Trigonal TiVMn4 from first principles

This crystal was derived from ZrNbMn4 (P-3m1; itself a constructed crystal) by replacing Zr by Ti, then replacing Nb by V.

The geometry is from PBEsol (our DFT code, 420 eV cutoff) under symmetry constraints. Values from the hybrid HSE06 (our DFT code), the machine-learned potential SevenNet-0 and the hybrid HSE03 (our DFT code) follow a separate relaxation.

Computing times, on virtual CPUs of a shared AMD EPYC server
Method | k-points | One run
PBEsol (our DFT code) | 8×8×4 | 27 s on 1 CPU
MVS (VASP) | 8×8×4 | not given
r2SCAN (GPAW) | 8×8×4 | not given
HSE06 (our DFT code) | 8×8×4 | 54 s on 8 CPUs
HSE03 (our DFT code) | 8×8×4 | 45 s on 8 CPUs
SevenNet-0 | n/a | under 1 s on 1 CPU
One run is the wall time to compute the 12-atom cell from scratch, at fixed geometry with those k-points, plus any analysis of its bands, orbitals and charges, which differs between methods.

The properties listed below are for a state with no moment on Mn. The formation energy's elemental references include antiferromagnetic fcc Mn. HSE06 tends to make a metal's bands too wide and its moments too large, so a GGA is often nearer to measurement. HSE03 tends to make a metal's bands too wide and its moments too large, so a GGA is often nearer to measurement. HSE03 is the screened hybrid HSE with about the range that was first printed for it, which is shorter than HSE06's. The density of states is a broadened average over interpolated bands, and can be 20% or more from the value at the Fermi level itself.

data_TiVMn4
_symmetry_space_group_name_H-M 'P-3m1'
_symmetry_Int_Tables_number 164
_cell_length_a 4.634
_cell_length_b 4.634
_cell_length_c 7.602
_cell_angle_alpha 90
_cell_angle_beta 90
_cell_angle_gamma 120
loop_
_atom_site_label
_atom_site_fract_x
_atom_site_fract_y
_atom_site_fract_z
Mn1 0 0 0
Mn2 0 0 0.5
Mn3 0.3453 0.1726 0.2546
Ti1 0.3333 0.6667 0.0646
V1 0.3333 0.6667 0.4391

Formation energy (eV/atom): PBEsol gives −0.238, SevenNet-0 gives −0.228
Volume per atom (Å³): PBEsol gives 11.78, HSE06 gives 11.68, SevenNet-0 gives 12.13, HSE03 gives 11.70
Bulk modulus (GPa): SevenNet-0 gives 229
Density of states within 0.4 eV of E_F (states/eV per atom): PBEsol gives 1.40, HSE06 gives 0.86, HSE03 gives 1.00
Highest phonon at Γ (cm⁻¹): PBEsol gives 382, SevenNet-0 gives 347

It has no band gap in PBEsol, and the states at the Fermi level are mainly Mn d. It has none in HSE06 or HSE03 either.

At 0 K, PBEsol finds no imaginary vibration at the zone centre.